Relaxed surfaces of Ti4O9In2 (P-1)

Miller indices refer to the conventional cell with roughly a = 9.4 Å, b = 3.8 Å, c = 12.0 Å, alpha = 90.0°, beta = 106.1°, gamma = 81.0°. A slab's termination, or an adsorbate's site, needn't be the most stable one. Unless it was free, the lattice is the bulk crystal's, which may come from another functional.

A (100) slab (8 In, 36 O and 16 Ti atoms), relaxed in r2SCAN+rVV10:
60
Lattice="3.7601 0 0 -0.0096 12.0927 0 0 0 33.1963" pbc="T T F"
In 2.753 3.481 7.224
O 1.925 1.714 8.362
In 2.644 11.557 8.715
O 1.863 4.225 9.187
O 1.829 7.112 9.827
Ti 1.803 2.344 10.018
O 3.715 2.527 10.489
Ti 1.83 5.425 10.523
O 1.83 10.034 10.505
O 1.888 0.569 10.795
O 3.712 5.336 11.094
Ti 1.82 8.357 11.165
O 3.701 8.21 11.714
O 1.834 3.646 11.813
Ti 1.811 11.326 11.976
Ti 3.725 3.4 12.282
O 1.823 6.545 12.402
O 3.7 11.106 12.412
Ti 3.693 6.4 12.9
O 1.821 9.402 13.052
O 3.699 2.025 13.368
Ti 3.702 9.333 13.602
O 3.692 4.774 13.694
O 1.826 0.085 13.783
Ti 3.711 0.339 14.273
O 3.715 7.61 14.313
O 3.683 10.429 15.001
In 2.45 3.739 15.535
O 3.613 0.824 15.955
In 1.218 6.661 16.345
In 2.401 10.843 16.851
O 0.015 4.588 17.241
In 1.178 1.673 17.662
O 3.695 7.075 18.195
Ti 3.677 5.072 18.924
O 3.663 9.894 18.884
O 1.803 5.326 19.413
O 3.696 0.638 19.502
Ti 3.677 8.172 19.594
O 3.689 3.387 19.828
O 1.798 8.102 20.144
Ti 3.685 11.104 20.296
O 3.679 6.399 20.785
O 1.796 10.959 20.794
Ti 3.663 2.012 20.915
Ti 1.808 6.178 21.22
O 1.794 1.766 21.383
O 3.677 9.294 21.482
Ti 1.799 9.147 22.032
O 3.677 0.075 22.102
O 1.74 4.843 22.402
O 3.673 2.884 22.708
O 1.789 7.47 22.692
Ti 1.788 12.08 22.674
Ti 1.825 3.068 23.178
O 1.79 10.392 23.369
O 1.765 1.187 24.01
In 0.974 5.947 24.482
O 1.703 3.698 24.835
In 0.876 1.93 25.972

A (010) slab (12 In, 54 O and 24 Ti atoms), relaxed in r2SCAN+rVV10:
90
Lattice="9.5696 0 0 -3.4173 11.5998 0 0 0 28.4229" pbc="T T F"
In 8.11 3.341 7.781
In 4.583 10.632 8.204
O 5.946 3.298 8.573
O 7.614 1.313 8.658
O 4.629 5.9 8.803
O 3.249 8.522 8.925
O 2.24 11.113 9.062
Ti 5.957 1.392 9.311
Ti 4.544 4.15 9.384
Ti 3.181 6.814 9.513
O 4.033 2.156 9.654
Ti 1.658 9.456 9.703
O 2.643 4.757 9.755
O 1.283 7.364 9.89
O -0.108 9.787 9.981
In -0.723 3.597 11.014
O 6.095 1.598 11.121
O 4.74 4.206 11.223
O 3.346 6.752 11.366
In 5.475 10.532 11.376
Ti 4.074 1.919 11.492
O 1.93 9.356 11.506
Ti 2.644 4.647 11.62
O 3.484 0.305 11.796
Ti 1.174 7.264 11.752
Ti -0.349 10.035 11.816
O 2.429 2.869 11.905
O 1.014 5.43 11.988
O -0.39 7.998 12.162
O -2.071 10.081 12.213
O 8.743 1.591 12.362
O 7.196 3.778 12.627
Ti 7.045 1.687 12.905
O 5.797 6.363 12.851
O 4.358 8.93 12.941
Ti 5.61 4.5 12.986
Ti 4.125 7.156 13.146
O 3.23 11.431 13.061
O 4.953 2.478 13.221
Ti 2.584 9.813 13.309
O 3.531 5.071 13.357
In 1.282 1.463 13.456
O 2.118 7.632 13.498
O 0.644 10.083 13.641
In -2.027 7.943 13.703
In 0.035 4.083 14.72
O 6.934 1.943 14.782
O 5.46 4.394 14.925
In 6.296 10.563 14.966
Ti 4.994 2.213 15.113
O 4.047 6.955 15.066
O 2.625 9.548 15.202
Ti 3.453 4.87 15.277
O 4.348 0.595 15.362
Ti 1.968 7.526 15.437
O 3.22 3.096 15.482
Ti 0.533 10.339 15.517
O 1.781 5.663 15.571
O 0.382 8.248 15.796
O -1.165 10.435 16.061
O 0.079 1.945 16.21
O 7.968 4.028 16.261
O 6.564 6.596 16.435
O 5.149 9.157 16.517
O 7.511 0.121 16.627
Ti 7.927 1.99 16.607
Ti 6.404 4.762 16.671
Ti 4.934 7.379 16.802
O 5.648 2.67 16.917
Ti 3.504 10.107 16.931
In 2.103 1.494 17.047
O 4.232 5.274 17.057
O 2.838 7.82 17.2
O 1.483 10.428 17.302
In -1.269 8.429 17.408
O 7.686 2.239 18.442
O 6.295 4.661 18.533
Ti 5.92 2.57 18.719
O 4.935 7.269 18.668
O 3.545 9.87 18.769
Ti 4.397 5.212 18.91
Ti 3.034 7.876 19.039
Ti 1.621 10.634 19.112
O 5.338 0.913 19.361
O 4.329 3.504 19.498
O 2.949 6.126 19.62
O -0.037 10.713 19.764
O 1.632 8.728 19.85
In 2.995 1.394 20.219
In -0.532 8.685 20.641

A (110) slab (12 In, 54 O and 24 Ti atoms), relaxed in r2SCAN+rVV10:
90
Lattice="9.5955 0 0 -3.4119 11.6014 0 0 0 24.8934" pbc="T T F"
In 6.006 10.719 7.237
In -0.237 3.684 7.349
O 0.882 10.06 7.514
O 2.29 7.67 7.693
O 3.643 5.058 7.81
O 4.47 8.881 7.806
O 3.297 11.491 7.801
O 7.131 3.634 7.86
O 4.998 2.433 8.003
O 5.821 6.256 7.958
Ti 2.602 9.773 7.96
Ti 4.145 7.11 8.094
Ti 5.501 4.421 8.199
Ti 6.936 1.662 8.395
O 8.751 1.661 8.452
O -1.888 10.101 8.81
O -0.243 8.029 9.112
Ti -0.147 10.097 9.098
O 1.19 5.49 9.228
Ti 1.372 7.322 9.304
O 2.568 2.902 9.429
O 3.631 0.337 9.452
Ti 2.816 4.689 9.464
Ti 4.245 1.958 9.624
In 7.195 7.92 9.749
O 2.118 9.41 9.683
O 3.528 6.814 9.813
O 4.934 4.269 9.947
In 0.761 1.312 10.108
O 6.29 1.657 10.105
In 5.277 10.281 10.973
O -0.002 9.877 11.121
In -1.011 3.84 11.219
O 1.47 7.437 11.305
O 2.881 4.881 11.445
O 4.31 2.292 11.602
Ti 1.894 9.625 11.626
Ti 3.432 6.952 11.796
Ti 4.919 4.298 11.94
O 2.535 11.24 11.87
O 3.679 8.725 11.97
Ti 6.367 1.488 12.108
O 6.535 3.626 12.238
O 5.096 6.164 12.157
O 8.104 1.462 12.371
O -2.682 9.918 12.523
O 0.326 5.216 12.737
O -1.113 7.754 12.655
Ti -0.946 9.893 12.786
O 1.742 2.656 12.924
O 2.886 0.141 13.023
Ti 0.502 7.082 12.954
Ti 1.989 4.428 13.097
Ti 3.527 1.756 13.267
O 1.111 9.089 13.292
O 2.54 6.5 13.448
O 3.951 3.944 13.588
In 6.432 7.54 13.675
O 5.424 1.504 13.772
In 0.144 1.1 13.92
O -0.869 9.723 14.788
In 4.66 10.068 14.786
O 0.487 7.111 14.946
In 7.822 3.46 15.144
O 1.893 4.566 15.08
O 3.304 1.97 15.211
Ti 1.176 9.422 15.269
Ti 2.605 6.691 15.43
O 1.79 11.044 15.441
O 2.854 8.479 15.464
Ti 4.05 4.058 15.59
O 4.232 5.891 15.665
Ti 5.568 1.283 15.795
O 5.664 3.351 15.782
O 7.309 1.28 16.084
O 6.266 9.719 16.441
Ti -1.515 9.718 16.498
Ti -0.08 6.959 16.695
Ti 1.277 4.27 16.799
Ti 2.819 1.607 16.934
O -0.4 5.124 16.935
O 0.423 8.947 16.89
O -1.71 7.747 17.033
O 0.951 2.499 17.087
O 1.778 6.323 17.084
O -1.287 11.49 17.092
O 3.131 3.71 17.2
O 4.539 1.32 17.38
In 5.658 7.696 17.544
In 9.01 0.661 17.657
